Relaxed structures from a DFT study of Nb on W's site in free-standing monolayer 2H-WSe2

They can include metastable forms and reference structures, such as a clean host or a free molecule. Learned potentials proposed many of the starting structures, and made any amorphous part.

A slab (NbSe72W35, charge -1), relaxed in rev-vdW-DF2:
108
Lattice="19.8263 0 0 -9.9132 17.1701 0 0 0 19" pbc="T T F"
Se 0.002 1.945 7.8
Se 3.302 1.905 7.829
Se 6.609 1.906 7.823
Se 9.913 1.907 7.82
Se 13.219 1.907 7.818
Se 16.527 1.907 7.822
Se -1.653 4.781 7.819
Se 1.655 4.779 7.821
Se 4.956 4.769 7.824
Se 8.26 4.769 7.822
Se 11.566 4.77 7.82
Se 14.871 4.771 7.819
Se -3.304 7.636 7.818
Se 0 7.635 7.82
Se 3.304 7.633 7.821
Se 6.608 7.631 7.822
Se 9.913 7.632 7.821
Se 13.218 7.633 7.82
Se -4.953 10.492 7.818
Se -1.651 10.493 7.819
Se 1.65 10.492 7.819
Se 4.952 10.49 7.818
Se 8.26 10.493 7.821
Se 11.566 10.495 7.821
Se -6.601 13.348 7.82
Se 6.602 13.347 7.817
Se -3.301 13.352 7.819
Se 0 13.352 7.818
Se 3.301 13.351 7.817
Se 9.914 13.359 7.823
Se -8.227 16.199 7.801
Se -4.945 16.213 7.82
Se -1.649 16.213 7.819
Se 1.649 16.213 7.816
Se 4.948 16.213 7.815
Se 8.234 16.199 7.799
Nb 0.002 0.001 9.5
W -1.651 2.878 9.499
W 1.652 2.877 9.503
W 4.958 2.861 9.504
W 8.262 2.86 9.502
W 11.566 2.861 9.499
W 14.871 2.862 9.498
W -3.305 5.732 9.5
W 0.001 5.732 9.502
W 3.305 5.731 9.503
W 6.608 5.723 9.503
W 9.914 5.724 9.501
W 13.219 5.724 9.499
W -4.954 8.587 9.5
W -1.652 8.588 9.501
W 1.651 8.588 9.502
W 4.954 8.586 9.502
W 8.26 8.585 9.501
W 11.566 8.586 9.5
W -6.602 11.442 9.501
W -3.301 11.445 9.5
W 0 11.447 9.5
W 3.301 11.445 9.5
W 6.601 11.442 9.499
W 9.912 11.448 9.5
W -8.248 14.301 9.501
W -4.948 14.304 9.501
W -1.649 14.305 9.5
W 1.65 14.306 9.498
W 4.949 14.305 9.497
W 8.248 14.3 9.498
W -6.593 17.162 9.503
W -3.296 17.166 9.502
W 0.001 17.167 9.499
W 3.298 17.166 9.497
W 6.596 17.163 9.497
Se -0.001 1.943 11.201
Se 3.301 1.905 11.178
Se 6.61 1.906 11.183
Se 9.915 1.906 11.18
Se 13.219 1.906 11.177
Se 16.526 1.905 11.173
Se -1.655 4.779 11.182
Se 1.654 4.779 11.184
Se 4.956 4.769 11.183
Se 8.262 4.769 11.182
Se 11.567 4.769 11.18
Se 14.871 4.769 11.179
Se -3.304 7.635 11.182
Se 0 7.636 11.183
Se 3.304 7.635 11.184
Se 6.608 7.632 11.182
Se 9.913 7.632 11.181
Se 13.219 7.632 11.18
Se -4.953 10.492 11.183
Se -1.651 10.494 11.182
Se 1.651 10.494 11.182
Se 4.952 10.492 11.182
Se 8.259 10.495 11.18
Se 11.565 10.495 11.18
Se -6.602 13.348 11.182
Se 6.601 13.348 11.179
Se -3.3 13.352 11.182
Se 0.002 13.353 11.181
Se 3.301 13.353 11.18
Se 9.912 13.36 11.176
Se -8.23 16.199 11.201
Se -4.945 16.212 11.184
Se -1.647 16.213 11.182
Se 1.651 16.213 11.18
Se 4.948 16.213 11.178
Se 8.231 16.199 11.197

A slab (NbSe162W80, charge -1), relaxed in r2SCAN+rVV10:
243
Lattice="29.6926 0 0 -14.8463 25.7145 0 0 0 19" pbc="T T F"
Se 0 1.941 7.815
Se 3.298 1.902 7.84
Se 6.6 1.903 7.835
Se 9.899 1.904 7.835
Se 13.197 1.904 7.835
Se 16.496 1.904 7.836
Se 19.795 1.903 7.837
Se 23.094 1.904 7.836
Se 26.396 1.903 7.841
Se -1.653 4.774 7.834
Se 1.652 4.773 7.835
Se 4.948 4.763 7.836
Se 8.247 4.762 7.835
Se 11.547 4.761 7.835
Se 14.847 4.762 7.836
Se 18.146 4.761 7.836
Se 21.445 4.762 7.836
Se 24.744 4.764 7.836
Se -3.3 7.627 7.835
Se 0 7.626 7.835
Se 3.299 7.626 7.835
Se 6.597 7.621 7.836
Se 9.897 7.619 7.835
Se 13.197 7.619 7.836
Se 16.496 7.619 7.836
Se 19.796 7.619 7.836
Se 23.095 7.621 7.836
Se -4.948 10.48 7.835
Se -1.649 10.481 7.835
Se 1.65 10.481 7.835
Se 4.949 10.48 7.835
Se 8.247 10.477 7.835
Se 11.547 10.477 7.836
Se 14.847 10.477 7.836
Se 18.146 10.477 7.836
Se 21.445 10.477 7.836
Se -6.597 13.334 7.835
Se -3.298 13.336 7.835
Se 0 13.337 7.835
Se 3.299 13.336 7.835
Se 6.597 13.335 7.835
Se 9.897 13.334 7.836
Se 13.196 13.334 7.836
Se 16.496 13.334 7.836
Se 19.796 13.334 7.836
Se -8.245 16.189 7.835
Se -4.946 16.19 7.835
Se -1.649 16.191 7.835
Se 1.649 16.191 7.835
Se 4.947 16.19 7.835
Se 8.245 16.19 7.836
Se 11.546 16.191 7.837
Se 14.846 16.192 7.837
Se 18.147 16.191 7.836
Se -9.891 19.044 7.834
Se -6.593 19.045 7.835
Se -3.296 19.046 7.835
Se 0 19.047 7.835
Se 3.297 19.047 7.835
Se 6.594 19.046 7.836
Se 9.891 19.044 7.836
Se 13.194 19.048 7.839
Se 16.497 19.049 7.838
Se -11.537 21.896 7.836
Se -8.24 21.9 7.834
Se -4.944 21.902 7.834
Se -1.648 21.903 7.835
Se 1.649 21.903 7.835
Se 4.945 21.902 7.836
Se 8.242 21.901 7.836
Se 11.537 21.896 7.837
Se 14.846 21.907 7.841
Se -13.161 24.741 7.816
Se 13.163 24.741 7.816
Se -9.883 24.757 7.833
Se -6.59 24.758 7.833
Se -3.296 24.76 7.835
Se 0 24.761 7.835
Se 3.297 24.76 7.836
Se 6.593 24.759 7.835
Se 9.885 24.758 7.835
Nb 0.001 -0.001 9.5
W 9.903 -0.002 9.499
W 13.198 -0.001 9.5
W 16.495 -0.001 9.5
W 19.791 -0.002 9.501
W -1.651 2.874 9.5
W 1.652 2.873 9.499
W 4.95 2.857 9.499
W 8.25 2.857 9.499
W 11.548 2.856 9.5
W 14.846 2.856 9.5
W 18.145 2.856 9.501
W 21.443 2.857 9.5
W 24.743 2.859 9.5
W -3.301 5.726 9.5
W 0 5.725 9.5
W 3.301 5.724 9.5
W 6.598 5.716 9.5
W 9.897 5.715 9.5
W 13.197 5.714 9.5
W 16.496 5.714 9.5
W 19.795 5.714 9.501
W 23.094 5.717 9.5
W -4.949 8.577 9.5
W -1.65 8.579 9.5
W 1.65 8.579 9.5
W 4.948 8.577 9.5
W 8.248 8.573 9.5
W 11.547 8.572 9.5
W 14.846 8.572 9.5
W 18.146 8.572 9.501
W 21.445 8.573 9.501
W -6.598 11.431 9.5
W -3.299 11.433 9.5
W 0 11.434 9.5
W 3.299 11.433 9.5
W 6.598 11.431 9.5
W 9.897 11.429 9.5
W 13.197 11.429 9.5
W 16.496 11.429 9.501
W 19.796 11.429 9.5
W -8.246 14.286 9.5
W -4.947 14.287 9.5
W -1.649 14.288 9.5
W 1.649 14.288 9.5
W 4.947 14.287 9.5
W 8.246 14.285 9.5
W 11.546 14.286 9.501
W 14.846 14.286 9.501
W 18.147 14.286 9.501
W -9.893 17.141 9.5
W -6.595 17.141 9.5
W -3.297 17.143 9.5
W 0 17.143 9.5
W 3.297 17.143 9.5
W 6.595 17.141 9.501
W 9.893 17.14 9.501
W 13.195 17.142 9.502
W 16.497 17.143 9.501
W -11.538 19.993 9.501
W -8.241 19.996 9.5
W -4.944 19.998 9.5
W -1.648 19.999 9.5
W 1.648 19.999 9.5
W 4.945 19.998 9.501
W 8.241 19.996 9.502
W 11.537 19.993 9.502
W 14.846 20 9.502
W -13.182 22.846 9.501
W 13.183 22.846 9.502
W -9.886 22.852 9.5
W -6.59 22.854 9.499
W -3.296 22.855 9.5
W 0 22.856 9.5
W 3.296 22.855 9.501
W 6.592 22.854 9.501
W 9.887 22.853 9.501
W -11.528 25.706 9.5
W -8.235 25.71 9.499
W 8.238 25.711 9.5
W 11.531 25.706 9.5
Se 0 1.942 11.184
Se 3.298 1.902 11.159
Se 6.6 1.903 11.162
Se 9.898 1.904 11.163
Se 13.197 1.904 11.164
Se 16.496 1.904 11.165
Se 19.794 1.904 11.165
Se 23.094 1.904 11.163
Se 26.396 1.904 11.158
Se -1.653 4.774 11.165
Se 1.652 4.773 11.164
Se 4.948 4.762 11.163
Se 8.247 4.762 11.163
Se 11.547 4.761 11.164
Se 14.846 4.761 11.165
Se 18.146 4.761 11.165
Se 21.445 4.762 11.164
Se 24.745 4.764 11.164
Se -3.299 7.627 11.165
Se 0 7.626 11.165
Se 3.299 7.625 11.166
Se 6.597 7.62 11.164
Se 9.897 7.619 11.164
Se 13.196 7.619 11.164
Se 16.496 7.619 11.165
Se 19.796 7.619 11.165
Se 23.095 7.621 11.165
Se -4.948 10.48 11.165
Se -1.649 10.481 11.165
Se 1.649 10.481 11.165
Se 4.949 10.48 11.165
Se 8.247 10.477 11.164
Se 11.547 10.477 11.165
Se 14.846 10.477 11.165
Se 18.146 10.477 11.165
Se 21.446 10.477 11.165
Se -6.597 13.334 11.165
Se -3.298 13.336 11.165
Se 0 13.336 11.165
Se 3.298 13.336 11.165
Se 6.597 13.334 11.165
Se 9.896 13.334 11.165
Se 13.196 13.334 11.165
Se 16.497 13.334 11.165
Se 19.796 13.334 11.165
Se -8.245 16.189 11.165
Se -4.946 16.19 11.165
Se -1.649 16.191 11.165
Se 1.649 16.191 11.165
Se 4.946 16.19 11.165
Se 8.245 16.189 11.166
Se 11.546 16.191 11.165
Se 14.846 16.192 11.165
Se 18.147 16.191 11.164
Se -9.891 19.044 11.166
Se -6.593 19.046 11.165
Se -3.297 19.047 11.165
Se 0 19.047 11.165
Se 3.297 19.046 11.166
Se 6.594 19.045 11.166
Se 9.891 19.044 11.168
Se 13.194 19.048 11.166
Se 16.498 19.049 11.165
Se -11.536 21.897 11.165
Se -8.24 21.901 11.164
Se -4.944 21.902 11.165
Se -1.648 21.903 11.165
Se 1.648 21.903 11.165
Se 4.944 21.902 11.166
Se 8.241 21.901 11.166
Se 11.537 21.897 11.166
Se 14.847 21.908 11.162
Se -13.161 24.742 11.184
Se 13.163 24.743 11.185
Se -9.882 24.758 11.165
Se -6.59 24.759 11.164
Se -3.297 24.76 11.165
Se 0 24.761 11.165
Se 3.296 24.76 11.166
Se 6.592 24.759 11.166
Se 9.885 24.759 11.166
